Relaxed point defects in ScS2H (P3m1)

Each is one defect in a periodic cell, named by the atoms that it adds and removes. Nearby atoms may have rearranged, and its site needn't be the most stable one. Unless it was free, the lattice is the bulk crystal's, which may come from another functional.

One Sc vacancy (H12S24Sc11, charge -3), loosely relaxed in r2SCAN+rVV10:
47
Lattice="7.5632 0 -5.9244 -3.7816 6.5499 -5.9244 3.7816 6.5499 5.9244" pbc="T T T"
S 3.822 4.363 -7.056
S 1.882 7.61 -7.057
S 5.648 7.656 -7.073
Sc 1.933 3.243 -5.889
Sc 5.768 3.175 -5.854
Sc 7.571 6.594 -5.896
Sc 1.843 9.807 -5.894
Sc 5.697 9.941 -5.878
Sc -0.12 6.513 -5.847
Sc 3.787 6.542 -5.844
S 1.867 5.436 -4.385
S 5.705 5.437 -4.386
S 7.589 8.71 -4.365
S 3.779 8.771 -4.398
S 3.742 2.154 -4.348
S 7.603 2.184 -4.322
S -1.899 5.416 -4.324
S 0.009 8.771 -4.346
S 5.638 12.016 -4.338
H 4.827 11.549 -3.359
H 7.608 3.109 -3.331
H -1.096 4.937 -3.346
H 3.338 1.858 -3.059
H 8.02 8.534 -3.071
H 3.73 8.886 -3.054
H -0.046 9.27 -3.057
H 1.854 5.319 -3.041
H 5.839 5.496 -3.045
S 2.03 1.14 -1.297
S 5.663 7.629 -1.253
S 9.351 7.724 -1.29
S -0.028 10.776 -1.309
S 0.023 4.397 -1.218
S 3.778 4.381 -1.245
S 7.513 4.37 -1.238
S 1.908 7.642 -1.248
S 3.805 10.881 -1.224
Sc 1.875 3.172 0.036
Sc 3.774 6.548 -0.004
Sc 7.67 6.583 0.02
Sc 1.803 9.898 0.016
S 1.902 5.46 1.512
S 5.672 5.47 1.5
S 3.767 8.725 1.508
H 5.534 5.488 2.844
H 1.999 5.624 2.851
H 3.832 8.581 2.85

One interstitial S atom (H12S25Sc12, charge -2), loosely relaxed in r2SCAN+rVV10:
49
Lattice="7.5632 0 -5.9244 -3.7816 6.5499 -5.9244 3.7816 6.5499 5.9244" pbc="T T T"
H 4.844 5.925 -8.953
H 2.738 5.999 -8.987
H 3.847 7.797 -8.984
S 3.804 6.576 -8.227
S 3.77 4.169 -6.894
S 1.708 7.726 -6.877
S 5.85 7.735 -6.849
Sc 5.829 3.214 -5.857
Sc -0.158 6.428 -5.846
Sc 1.843 9.896 -5.767
Sc 5.643 10.005 -5.838
Sc 3.774 6.542 -5.72
Sc 7.652 6.544 -5.728
S 7.668 2.181 -4.586
S -1.977 5.357 -4.585
S 5.614 12.11 -4.574
S 3.85 2.152 -4.394
S 1.809 5.411 -4.352
S -0.058 8.69 -4.383
S 7.539 8.82 -4.375
S 5.719 5.412 -4.34
S 3.776 8.799 -4.348
H 3.879 1.707 -3.118
H -0.437 8.988 -3.116
H 7.936 9.132 -3.119
H 5.798 5.182 -3.008
H 1.588 5.352 -3.016
H 3.834 9.003 -3.011
S 1.937 1.06 -1.409
S 9.454 7.709 -1.412
S -0.066 10.882 -1.418
S 7.481 4.332 -1.259
S 3.829 4.369 -1.272
S 5.638 7.672 -1.274
S 3.828 10.851 -1.261
S 0.028 4.461 -1.245
S 1.863 7.588 -1.247
Sc 1.903 3.211 -0.085
Sc 7.614 6.585 -0.095
Sc 1.818 9.845 -0.088
Sc 3.783 6.542 -0.038
Sc 5.62 9.739 0.147
S 1.985 5.368 1.515
S 5.703 5.568 1.492
S 3.664 8.701 1.495
H 2.331 5.183 2.822
H 5.694 5.838 2.821
H 3.475 8.536 2.828
Sc 3.771 6.553 5.779

One interstitial S atom (H12S25Sc12, charge -3, atomic moments summing to 0.6 μB), loosely relaxed in r2SCAN+rVV10:
49
Lattice="7.5632 0 -5.9244 -3.7816 6.5499 -5.9244 3.7816 6.5499 5.9244" pbc="T T T"
H 4.834 5.923 -8.955
H 2.738 6 -8.993
H 3.846 7.782 -8.965
S 3.801 6.56 -8.212
S 3.772 4.104 -6.941
S 1.707 7.734 -6.861
S 5.863 7.75 -6.853
Sc 5.824 3.252 -5.859
Sc -0.146 6.413 -5.852
Sc 1.84 3.214 -5.761
Sc 5.636 9.997 -5.84
Sc 3.795 6.477 -5.697
Sc 7.634 6.532 -5.727
S 7.67 2.168 -4.587
S -1.971 5.356 -4.588
S 5.618 12.109 -4.571
S 3.856 2.15 -4.392
S -0.042 8.686 -4.38
S 7.532 8.82 -4.371
S 1.803 5.402 -4.34
S 5.731 5.383 -4.328
S 3.772 8.798 -4.35
H 3.897 1.695 -3.12
H -0.457 9.001 -3.129
H 7.921 9.159 -3.118
H 5.833 5.233 -2.983
H 1.54 5.335 -3.007
H 3.837 9.063 -3.024
S 1.938 1.047 -1.406
S 9.471 7.696 -1.424
S -0.066 10.891 -1.415
S 7.486 4.343 -1.26
S 0.057 4.45 -1.257
S 3.829 4.372 -1.279
S 1.855 7.586 -1.26
S 5.646 7.662 -1.277
S 3.824 10.85 -1.267
Sc 1.911 3.21 -0.08
Sc 7.614 6.604 -0.098
Sc 1.815 9.831 -0.084
Sc 3.776 6.562 -0.036
Sc 5.626 3.361 0.144
S 1.987 5.347 1.515
S 5.701 5.579 1.493
S 3.654 8.684 1.494
H 2.359 5.185 2.818
H 5.682 5.888 2.818
H 3.419 8.539 2.825
Sc 3.768 6.563 5.789

One interstitial Sc atom (H12S24Sc13, charge +3), loosely relaxed in r2SCAN+rVV10:
49
Lattice="7.5632 0 -5.9244 -3.7816 6.5499 -5.9244 3.7816 6.5499 5.9244" pbc="T T T"
Sc 3.77 6.546 -8.592
S 3.796 4.538 -7.084
S 2.028 7.543 -7.082
S 5.512 7.569 -7.098
Sc 5.711 3.266 -5.904
Sc -0.028 6.516 -5.9
Sc 5.653 9.854 -5.913
Sc 3.783 6.548 -5.355
S 3.778 2.205 -4.488
S 0.019 8.727 -4.491
S 7.538 8.711 -4.493
S 1.755 5.366 -4.355
S 5.82 5.386 -4.357
S 3.772 8.897 -4.355
S 7.591 2.191 -4.295
S -1.899 5.428 -4.289
S 5.653 12.019 -4.292
H 3.737 2.466 -3.159
H 7.333 8.533 -3.166
H 0.247 8.645 -3.159
H 7.61 2.984 -3.146
H -1.218 5.013 -3.143
H 4.951 11.642 -3.145
H 1.584 5.234 -3.016
H 6.033 5.321 -3.019
H 3.756 9.145 -3.02
S 1.902 1.065 -1.27
S 3.778 4.322 -1.336
S -0.022 4.358 -1.329
S 7.572 4.354 -1.328
S 1.859 7.659 -1.333
S 5.709 7.659 -1.335
S 9.466 7.66 -1.267
S -0.025 10.91 -1.271
S 3.784 10.931 -1.326
Sc 3.781 6.547 -0.1
Sc 1.913 3.281 -0.034
Sc 5.66 3.324 -0.01
Sc 0.045 6.535 -0.019
Sc 7.545 6.566 -0.03
Sc 1.883 9.797 -0.029
Sc 5.635 9.786 -0.009
S 1.923 5.449 1.413
S 5.665 5.491 1.418
S 3.758 8.704 1.419
H 1.88 5.474 2.763
H 5.658 5.45 2.768
H 3.819 8.736 2.768
Sc 3.783 6.543 5.731

One interstitial Sc atom (H12S24Sc13, charge +2, atomic moments summing to 0.7 μB), loosely relaxed in r2SCAN+rVV10:
49
Lattice="7.5632 0 -5.9244 -3.7816 6.5499 -5.9244 3.7816 6.5499 5.9244" pbc="T T T"
Sc 3.772 6.544 -8.653
S 5.556 7.604 -7.155
S 3.804 4.481 -7.14
S 1.977 7.564 -7.141
Sc 5.7 3.294 -5.896
Sc 0 6.513 -5.9
Sc 5.636 9.834 -5.903
Sc 3.783 6.547 -5.553
S 3.779 2.208 -4.47
S 0.019 8.723 -4.476
S 7.536 8.712 -4.476
S 1.804 5.39 -4.369
S 5.774 5.42 -4.367
S 3.765 8.84 -4.367
S 7.58 2.236 -4.279
S -1.852 5.416 -4.278
S 5.616 11.982 -4.266
H 7.617 3.055 -3.152
H -1.152 4.985 -3.153
H 3.741 2.458 -3.14
H 7.338 8.54 -3.148
H 0.234 8.648 -3.142
H 4.875 11.596 -3.149
H 1.596 5.227 -3.039
H 6.031 5.33 -3.039
H 3.737 9.136 -3.042
S 3.773 4.32 -1.315
S -0.012 4.365 -1.32
S 7.563 4.361 -1.319
S 1.864 7.667 -1.311
S 5.716 7.655 -1.315
S 3.785 10.919 -1.321
S 1.893 1.066 -1.238
S 9.47 7.655 -1.229
S -0.023 10.921 -1.23
Sc 3.784 6.547 -0.096
Sc 1.907 3.281 -0.016
Sc 5.667 3.287 -0.011
Sc 0.012 6.548 -0.02
Sc 7.551 6.561 -0.008
Sc 1.885 9.804 -0.009
Sc 5.661 9.809 -0.01
S 1.914 5.466 1.419
S 5.659 5.473 1.426
S 3.774 8.705 1.426
H 1.895 5.49 2.769
H 5.64 5.455 2.776
H 3.829 8.709 2.775
Sc 3.782 6.548 5.81

One interstitial H atom (H13S24Sc12, charge +1), loosely relaxed in r2SCAN+rVV10:
49
Lattice="7.5632 0 -5.9244 -3.7816 6.5499 -5.9244 3.7816 6.5499 5.9244" pbc="T T T"
H 5.318 5.285 -8.925
S 3.762 4.392 -7.131
S 5.612 7.631 -7.118
S 1.826 7.644 -7.018
Sc 7.511 0.029 -5.874
Sc 1.873 3.308 -5.855
Sc 5.643 3.268 -5.883
Sc 5.606 9.824 -5.877
Sc 3.74 6.543 -5.822
Sc 7.4 6.485 -5.834
Sc 1.857 9.858 -5.826
Sc -0.058 6.575 -5.74
S 3.756 2.183 -4.395
S 7.526 2.212 -4.394
S 7.539 8.731 -4.433
S 3.756 8.76 -4.351
S 5.635 12.024 -4.404
S 1.882 5.442 -4.312
S 5.603 5.42 -4.347
S -1.994 5.514 -4.314
S -0.039 8.816 -4.32
H 7.632 8.699 -3.086
H 5.599 12.114 -3.056
H 3.849 2.141 -3.048
H 7.497 2.185 -3.044
H 2.156 5.145 -3.018
H 5.751 5.392 -3.004
H 3.983 8.957 -3.033
H -0.199 9.208 -3.03
H 1.767 7.647 -2.507
S 9.434 7.662 -1.261
S 1.886 1.085 -1.157
S -0.024 4.37 -1.218
S 3.761 4.402 -1.218
S 7.503 4.387 -1.212
S 1.841 7.669 -1.159
S 5.654 7.692 -1.225
S -0.063 10.93 -1.23
S 3.743 10.982 -1.141
Sc 7.553 6.576 0.025
Sc 1.87 3.293 0.055
Sc 3.878 6.528 0.08
Sc 1.822 9.991 0.1
S 1.87 5.522 1.486
S 3.697 8.734 1.492
S 5.702 5.49 1.566
H 1.872 5.655 2.831
H 3.538 8.594 2.828
H 5.62 5.689 2.902

One interstitial H atom (H13S24Sc12, charge -1), loosely relaxed in r2SCAN+rVV10:
49
Lattice="7.5632 0 -5.9244 -3.7816 6.5499 -5.9244 3.7816 6.5499 5.9244" pbc="T T T"
H 5.302 5.152 -9.002
H 3.968 8.521 -8.999
S 3.849 4.372 -7.116
S 1.898 7.664 -7.087
S 5.498 7.666 -7.128
Sc 5.707 3.238 -5.867
Sc -3.722 6.532 -5.927
Sc 5.675 9.82 -5.898
Sc 1.932 9.851 -5.869
Sc 1.916 3.403 -5.77
Sc 0.155 6.484 -5.713
Sc 3.684 6.488 -5.724
S 5.802 5.472 -4.484
S 7.583 8.65 -4.517
S 3.833 2.178 -4.357
S 7.624 2.161 -4.409
S -1.933 5.423 -4.367
S 0.062 8.794 -4.351
S 3.831 8.769 -4.366
S 5.725 12.012 -4.414
S 1.936 5.431 -4.291
H 6.123 5.393 -3.173
H 9.195 5.547 -3.189
H 7.475 8.452 -3.185
H 5.756 11.984 -3.065
H 4.062 2.12 -3.027
H -0.003 2.553 -3.038
H 3.767 8.979 -3.032
H 0.053 9.174 -3.048
H 0.321 6.396 -2.582
H -0.362 6.764 -2.471
S 0.051 4.168 -1.265
S 0.015 10.871 -1.259
S 2.024 1.015 -1.156
S 3.849 4.416 -1.195
S 7.585 4.414 -1.237
S 9.492 7.612 -1.237
S 2.063 7.707 -1.235
S 5.732 7.719 -1.154
S 3.813 10.951 -1.206
Sc 0.024 6.525 -0.259
Sc 1.978 3.226 0.026
Sc 1.943 9.835 0.041
Sc 3.855 6.582 0.081
Sc 7.598 6.581 0.055
S 1.858 5.477 1.405
S 5.732 5.466 1.559
S 3.806 8.767 1.568
H 5.871 5.542 2.901

S in place of one Sc atom (H12S25Sc11, charge +1), loosely relaxed in r2SCAN+rVV10:
48
Lattice="7.5632 0 -5.9244 -3.7816 6.5499 -5.9244 3.7816 6.5499 5.9244" pbc="T T T"
H 2.18 5.753 -9.043
S 3.864 4.256 -7.165
S 1.724 7.591 -7.161
S 5.685 7.766 -7.153
Sc 3.749 6.538 -6.032
Sc 7.539 6.602 -5.915
Sc 1.805 9.767 -5.893
Sc -0.067 6.421 -5.766
Sc 5.749 3.291 -5.749
Sc 5.593 9.84 -5.726
S 1.936 5.427 -4.456
S 3.794 2.157 -4.408
S 5.624 5.522 -4.449
S 3.686 8.637 -4.444
S -0.097 8.681 -4.408
S 7.57 8.777 -4.387
S 5.462 11.912 -4.306
S 7.53 2.24 -4.212
S -1.854 5.418 -4.211
H 7.524 3.104 -3.152
H -1.058 4.961 -3.195
H 4.113 1.985 -3.099
H 2.093 5.353 -3.115
H 9.296 5.532 -3.093
H 5.601 5.682 -3.107
H -0.433 8.46 -3.111
H 3.545 8.529 -3.103
H 7.506 9.162 -3.085
S 9.66 7.499 -1.259
S 1.585 0.911 -1.23
S 3.656 4.291 -1.202
S 7.53 4.35 -1.16
S -0.031 4.392 -1.219
S 5.722 7.579 -1.232
S 1.852 7.756 -1.212
S 3.783 10.889 -1.235
S -0.042 11.17 -1.249
Sc 3.737 6.548 -0.024
Sc 5.689 9.797 -0.014
Sc 1.746 3.274 0.157
Sc 7.528 6.481 0.152
Sc 1.952 9.908 0.163
S 5.571 5.418 1.483
S 1.844 5.491 1.489
S 3.819 8.705 1.488
H 5.613 5.382 2.83
H 3.916 8.71 2.833
S 3.699 6.507 5.548

S in place of one Sc atom (H12S25Sc11, charge -1), relaxed in r2SCAN+rVV10:
48
Lattice="7.5632 0 -5.9244 -3.7816 6.5499 -5.9244 3.7816 6.5499 5.9244" pbc="T T T"
S 3.949 4.3 -7.177
S 1.889 7.63 -7.182
S 5.723 7.827 -7.122
Sc 3.838 6.564 -6.026
Sc 2.166 3.183 -5.808
Sc 0.06 6.514 -5.833
Sc 5.668 10.079 -5.779
Sc 5.752 3.208 -5.739
S 3.785 8.71 -4.491
S 0.012 8.768 -4.465
S 3.925 2.151 -4.366
S 7.686 2.18 -4.356
S 2.022 5.461 -4.433
S 5.713 5.506 -4.446
S 7.581 8.852 -4.389
S -1.832 5.544 -4.312
S 5.305 11.831 -3.972
H 7.657 3.039 -3.303
H -1.068 5.057 -3.293
H 3.595 8.744 -3.154
H 2.297 5.5 -3.111
H 9.237 5.467 -3.146
H 5.689 5.757 -3.115
H -0.18 8.608 -3.136
H 7.584 9.269 -3.092
H 4.418 11.319 -3.075
H 2.871 1.608 -2.33
S 2.025 1.126 -1.374
S -0.004 11.033 -1.398
S 3.759 4.423 -1.254
S 7.575 4.441 -1.258
S 9.608 7.458 -1.337
S -0.02 4.434 -1.246
S 5.758 7.596 -1.222
S 1.876 7.803 -1.219
S 3.901 10.83 -1.063
S 10.803 6.133 -0.268
Sc 5.692 3.28 -0.067
Sc 1.845 3.327 0.01
Sc -0.008 6.628 -0.015
Sc 3.802 6.634 -0.028
Sc 7.665 6.562 0.203
Sc 1.973 9.945 0.178
S 1.891 5.52 1.449
S 5.618 5.459 1.456
S 3.865 8.768 1.543
H 5.525 5.36 2.8
H 3.784 8.436 2.852

S in place of one Sc atom (H12S25Sc11, charge -3), loosely relaxed in r2SCAN+rVV10:
48
Lattice="7.5632 0 -5.9244 -3.7816 6.5499 -5.9244 3.7816 6.5499 5.9244" pbc="T T T"
S 1.913 7.576 -7.161
S 5.71 7.6 -7.158
S 3.867 4.355 -7.119
Sc 3.803 6.539 -5.944
Sc 1.76 9.716 -5.867
Sc 5.591 9.828 -5.94
Sc 2.105 3.139 -5.817
Sc 0.028 6.585 -5.782
Sc 5.693 3.322 -5.62
S 7.588 8.755 -4.572
S -1.923 5.42 -4.466
S 7.604 2.089 -4.389
S 1.948 5.403 -4.391
S 5.737 5.585 -4.38
S 0.004 8.686 -4.373
S 3.781 8.697 -4.429
S 3.878 2.098 -4.348
S 5.649 11.876 -4.33
H -1.246 5.024 -3.355
H 7.571 2.908 -3.296
H 4.922 11.429 -3.269
H 7.712 8.579 -3.234
H -0.039 2.505 -3.061
H 2.145 5.555 -3.064
H 3.945 8.663 -3.088
H 5.765 5.557 -3.03
H 0.075 9.711 -2.492
H 2.85 1.573 -2.3
S 9.054 8.184 -1.547
S 0.128 10.567 -1.404
S 1.999 1.112 -1.339
S 3.786 4.343 -1.268
S 10.213 6.514 -1.263
S 2.017 7.635 -1.278
S 0.002 4.325 -1.213
S 7.46 4.306 -1.249
S 5.65 7.544 -1.167
S 3.968 10.9 -1.184
Sc 0.15 6.512 -0.032
Sc 7.776 6.581 0.018
Sc 2.109 9.803 0.033
Sc 3.734 6.422 0.093
Sc 1.93 3.31 0.177
S 5.754 5.414 1.478
S 1.883 5.459 1.544
S 3.885 8.688 1.567
H 5.655 5.422 2.823
H 2.316 5.958 3.42

S in place of one Sc atom (H12S25Sc11, charge -5), loosely relaxed in r2SCAN+rVV10:
48
Lattice="7.5632 0 -5.9244 -3.7816 6.5499 -5.9244 3.7816 6.5499 5.9244" pbc="T T T"
S 3.738 4.413 -7.11
S 5.664 7.543 -7.073
S 1.991 7.687 -7.048
Sc 5.668 3.276 -5.875
Sc 3.77 6.515 -5.834
Sc 0.002 6.703 -5.797
Sc 5.543 9.721 -5.824
S -1.9 5.449 -4.458
S 5.637 11.953 -4.462
S 3.733 2.128 -4.38
S 7.561 2.185 -4.428
S 1.89 5.41 -4.373
S 5.708 5.475 -4.373
S 7.63 8.724 -4.397
S 3.724 8.679 -4.306
S -0.015 8.785 -4.322
H 7.559 3.032 -3.361
H -1.191 5.007 -3.384
H 4.942 11.535 -3.367
H 7.96 8.427 -3.068
H 3.251 1.944 -3.05
H 5.681 5.23 -3.044
H 2.002 5.479 -3.03
H 4.201 8.593 -3.032
H -0.02 9.62 -2.431
S 2.367 1.404 -1.372
S -0.028 4.359 -1.271
S 3.808 4.444 -1.297
S 1.931 7.615 -1.291
S 5.575 7.63 -1.323
S 8.922 7.901 -1.307
S -0.006 10.386 -1.263
S 7.522 4.273 -1.245
S 3.85 10.992 -1.246
Sc 0.138 6.524 0.047
Sc 5.649 9.737 0.023
Sc 1.944 3.332 0.112
Sc 5.515 3.35 0.134
Sc 3.771 6.547 0.09
Sc 7.451 6.487 0.055
Sc 2.102 9.761 0.09
S 1.872 5.471 1.511
S 5.657 5.46 1.518
S 3.84 8.745 1.506
H 2.767 6.023 3.317
H 4.768 6.028 3.252
H 3.758 7.758 3.347
S 3.784 6.588 4.071

S in place of one Sc atom (H12S25Sc11, charge -2, atomic moments summing to 0.7 μB), loosely relaxed in r2SCAN+rVV10:
48
Lattice="7.5632 0 -5.9244 -3.7816 6.5499 -5.9244 3.7816 6.5499 5.9244" pbc="T T T"
S 1.915 7.587 -7.179
S 5.707 7.606 -7.178
S 3.907 4.334 -7.106
Sc 3.815 6.537 -5.96
Sc 1.761 9.7 -5.866
Sc 5.603 9.8 -5.932
Sc 2.109 3.154 -5.838
Sc 0.038 6.574 -5.787
Sc 5.714 3.351 -5.553
S 7.605 8.752 -4.577
S -1.907 5.415 -4.485
S 7.617 2.084 -4.387
S 1.953 5.402 -4.403
S 5.742 5.616 -4.365
S 0.011 8.684 -4.376
S 3.781 8.693 -4.436
S 3.866 2.092 -4.34
S 5.673 11.882 -4.348
H -1.245 5.022 -3.372
H 7.591 2.886 -3.29
H 4.964 11.456 -3.265
H 7.643 8.605 -3.236
H 0.055 2.544 -3.08
H 2.156 5.549 -3.076
H 3.917 8.664 -3.093
H 5.788 5.588 -3.015
H 1.912 11.956 -3.043
H 0.07 9.731 -2.484
H 2.756 1.54 -2.306
S 9.067 8.196 -1.527
S 0.118 10.595 -1.407
S 1.944 1.079 -1.314
S 3.776 4.335 -1.263
S 10.189 6.538 -1.314
S 2.035 7.626 -1.279
S -0.019 4.29 -1.223
S 7.493 4.337 -1.233
S 5.692 7.538 -1.177
S 3.997 10.901 -1.215
Sc 0.123 6.52 -0.048
Sc 2.122 9.817 0.012
Sc 3.743 6.416 0.082
Sc 1.931 3.292 0.18
Sc 7.622 6.519 0.166
S 5.717 5.383 1.532
S 1.886 5.463 1.529
S 3.892 8.691 1.552
H 2.279 5.984 3.333

S in place of one H atom (H11S25Sc12, charge +1), loosely relaxed in r2SCAN+rVV10:
48
Lattice="7.5632 0 -5.9244 -3.7816 6.5499 -5.9244 3.7816 6.5499 5.9244" pbc="T T T"
H 2.37 5.527 -9.065
S 3.804 7.959 -8.55
S 2.122 7.831 -7.256
S 3.682 4.509 -7.143
S 5.77 7.572 -6.843
Sc 5.572 3.332 -5.99
Sc -0.118 6.458 -5.994
Sc 5.685 9.863 -5.767
Sc 7.667 6.464 -5.707
Sc 3.843 6.508 -5.63
S 7.346 2.11 -4.578
S -1.975 5.46 -4.533
S 0.039 8.622 -4.514
S 3.744 2.275 -4.417
S 1.78 5.495 -4.437
S 5.692 12.056 -4.416
S 5.702 5.37 -4.288
S 7.596 8.72 -4.344
S 3.739 8.773 -4.317
H -1.839 5.517 -3.189
H 0.31 8.368 -3.209
H 3.759 2.508 -3.085
H 1.597 5.751 -3.117
H 5.566 5.055 -2.98
H 9.408 5.37 -2.989
H 7.96 8.729 -3.036
H 3.765 8.942 -2.975
S 1.882 1.097 -1.331
S 9.323 7.688 -1.335
S -0.053 10.843 -1.292
S 3.733 10.876 -1.316
S 3.771 4.343 -1.178
S -0.001 4.363 -1.209
S 1.857 7.553 -1.232
S 5.639 7.652 -1.204
S 7.594 4.446 -1.122
Sc 1.846 3.223 0.027
Sc 1.831 9.77 -0.026
Sc 5.613 9.836 0.017
Sc 3.768 6.557 0.061
Sc 7.532 6.631 0.089
Sc 5.706 3.438 0.152
S 3.73 8.766 1.491
S 1.966 5.346 1.589
S 5.657 5.559 1.586
H 3.666 8.836 2.838
H 5.603 5.484 2.933
Sc 3.683 6.545 5.761

S in place of one H atom (H11S25Sc12, charge +3), loosely relaxed in r2SCAN+rVV10:
48
Lattice="7.5632 0 -5.9244 -3.7816 6.5499 -5.9244 3.7816 6.5499 5.9244" pbc="T T T"
S 3.777 8.656 -8.433
S 2.125 7.747 -7.53
S 3.662 4.472 -7.259
S 5.881 7.512 -6.933
Sc 5.551 3.408 -6.048
Sc -0.304 6.43 -5.765
Sc 3.874 6.493 -5.798
Sc 5.814 9.727 -5.774
Sc 7.698 6.458 -5.607
S 7.364 2.306 -4.518
S 1.813 5.564 -4.512
S 0.026 8.659 -4.479
S 5.546 12.001 -4.518
S 3.714 2.425 -4.412
S -2.103 5.402 -4.367
S 3.741 8.749 -4.448
S 5.628 5.391 -4.316
S 7.638 8.728 -4.3
H 1.776 5.85 -3.185
H 0.417 8.578 -3.181
H 2.37 11.687 -3.183
H 5.358 11.759 -3.197
H -0.008 2.395 -3.093
H 3.639 2.539 -3.064
H 5.135 5.064 -3.079
H -1.789 5.591 -3.063
H 3.63 8.706 -3.101
H 7.717 9.079 -2.993
S 7.636 3.974 -1.581
S 3.852 4.375 -1.289
S 3.683 10.985 -1.307
S 1.848 1.112 -1.229
S 0.035 4.405 -1.166
S 1.878 7.559 -1.169
S 5.665 7.66 -1.234
S 9.35 7.668 -1.239
S -0.033 10.908 -1.248
Sc 1.946 3.313 -0.018
Sc 5.645 3.278 0.02
Sc 11.243 6.556 -0.049
Sc 1.865 9.765 0.009
Sc 5.577 9.89 -0.049
Sc 3.813 6.56 0.068
Sc 7.501 6.862 0.207
S 5.765 5.409 1.458
S 3.781 8.777 1.491
S 2.073 5.353 1.617
H 2.522 5.11 2.889

S in place of one H atom (H11S25Sc12, charge -1), loosely relaxed in r2SCAN+rVV10:
48
Lattice="7.5632 0 -5.9244 -3.7816 6.5499 -5.9244 3.7816 6.5499 5.9244" pbc="T T T"
H 2.311 5.348 -8.929
S 2.884 8.361 -7.909
S 3.788 4.421 -7.256
S 1.436 7.244 -7.062
S 5.89 7.767 -7.14
Sc 3.766 6.663 -6.106
Sc 5.775 3.327 -5.953
Sc 1.903 9.726 -6.033
Sc 1.961 3.341 -5.89
Sc 7.493 0.179 -5.804
Sc 5.749 9.903 -5.821
Sc -0.29 6.373 -5.583
S 7.627 2.345 -4.558
S 5.656 5.538 -4.546
S 3.731 8.704 -4.49
S 3.856 2.364 -4.364
S 1.952 5.503 -4.407
S 7.57 8.649 -4.364
S -0.006 8.753 -4.444
S 5.681 12.036 -4.295
S -2.112 5.319 -4.225
H 5.625 5.511 -3.198
H 3.355 8.394 -3.221
H 3.83 2.917 -3.104
H 2.251 5.213 -3.117
H 7.906 8.644 -3.052
H -0.132 9.107 -3.144
H -1.52 5.369 -2.999
S 3.811 4.337 -1.37
S 0.035 4.444 -1.383
S 1.992 7.638 -1.273
S 1.878 0.973 -1.214
S 5.75 7.67 -1.185
S 9.384 7.661 -1.219
S 7.69 4.564 -1.095
S 3.739 10.873 -1.112
S 0.064 10.984 -1.13
Sc 1.854 3.217 -0.071
Sc 0.083 6.541 -0.01
Sc 3.864 6.523 -0.021
Sc 1.886 9.746 0.084
Sc 7.564 6.643 0.205
S 1.971 5.417 1.439
S 5.661 5.352 1.487
S 3.835 8.686 1.521
H 5.318 5.3 2.797
H 1.901 5.356 2.787
H 3.808 8.498 2.857

S in place of one H atom (H11S25Sc12, charge -3), relaxed in r2SCAN+rVV10:
48
Lattice="7.5632 0 -5.9244 -3.7816 6.5499 -5.9244 3.7816 6.5499 5.9244" pbc="T T T"
Sc 3.666 6.589 -11.232
S 3.566 6.349 -8.656
H 2.562 5.479 -8.499
S 5.852 7.83 -7.22
S 1.657 7.872 -7.055
S 3.879 4.035 -6.912
Sc 3.805 6.589 -6.189
Sc 5.606 10.049 -6.025
Sc -0.045 6.606 -5.871
Sc 7.572 6.638 -5.909
Sc 1.901 3.221 -5.776
Sc 5.857 3.178 -5.681
S 3.765 8.734 -4.598
S 1.967 5.528 -4.5
S 5.621 5.6 -4.498
S 7.516 8.85 -4.452
S 5.287 11.917 -4.522
S -1.667 5.346 -4.384
S 3.803 2.166 -4.314
S 7.68 2.397 -4.257
S -0.028 8.752 -4.343
H 3.954 8.692 -3.262
H 2.204 5.634 -3.175
H 5.624 6.01 -3.208
H 3.834 1.651 -3.061
H -1.358 5.106 -3.082
H -0.545 8.698 -3.077
H 7.71 9.03 -3.123
S 7.382 4.429 -1.369
S 1.872 7.708 -1.317
S 5.588 7.677 -1.272
S -0.026 4.445 -1.216
S 3.659 4.43 -1.232
S 9.58 7.65 -1.151
S 3.889 10.926 -1.212
S 0.055 11.119 -1.155
S 1.76 1.002 -1.11
Sc 7.594 6.589 -0.065
Sc 1.89 9.884 -0.055
Sc 3.704 6.594 -0.02
Sc 1.802 3.182 0.062
Sc 5.574 3.432 0.063
S 1.878 5.546 1.519
S 5.594 5.593 1.5
S 3.702 8.726 1.539
H 5.425 5.585 2.843
H 1.902 5.888 2.827
H 3.522 8.492 2.863

S in place of one H atom (H11S25Sc12, charge +2, atomic moments summing to 0.7 μB), relaxed in r2SCAN+rVV10:
48
Lattice="7.5632 0 -5.9244 -3.7816 6.5499 -5.9244 3.7816 6.5499 5.9244" pbc="T T T"
S 3.446 7.365 -8.759
S 2.047 7.765 -7.283
S 3.73 4.477 -7.113
S 5.743 7.587 -7.033
Sc 5.679 9.855 -5.953
Sc 7.52 0.043 -5.907
Sc 1.862 3.265 -5.865
Sc 5.548 3.304 -5.855
Sc -0.107 6.441 -5.923
Sc 3.89 6.527 -5.656
Sc 7.619 6.529 -5.708
S 0.172 8.652 -4.536
S 3.726 2.204 -4.365
S -1.922 5.435 -4.418
S 1.84 5.511 -4.42
S 3.782 8.82 -4.42
S 7.55 8.79 -4.401
S 5.586 11.952 -4.447
S 5.7 5.419 -4.271
S 7.443 2.283 -4.185
H 0.56 8.428 -3.25
H 3.648 2.574 -3.061
H -1.601 5.372 -3.105
H 1.707 5.857 -3.113
H 7.643 8.974 -3.067
H 3.767 9.061 -3.086
H 5.51 11.67 -3.125
H 1.797 11.826 -3.073
H 5.428 5.394 -2.944
S 3.786 4.361 -1.276
S 7.59 4.431 -1.303
S 3.776 10.884 -1.291
S 0.012 10.996 -1.264
S 1.875 1.111 -1.2
S 1.815 7.598 -1.25
S 5.65 7.666 -1.226
S 9.417 7.686 -1.187
S 0.007 4.316 -1.021
Sc 5.754 3.479 0.032
Sc 3.75 6.578 0.008
Sc 7.528 6.576 0.031
Sc 1.85 9.799 -0.016
Sc 2.005 3.282 0.06
S 5.641 5.548 1.526
S 3.729 8.752 1.49
S 1.977 5.418 1.575
H 3.634 8.704 2.837
H 2.258 5.427 2.9
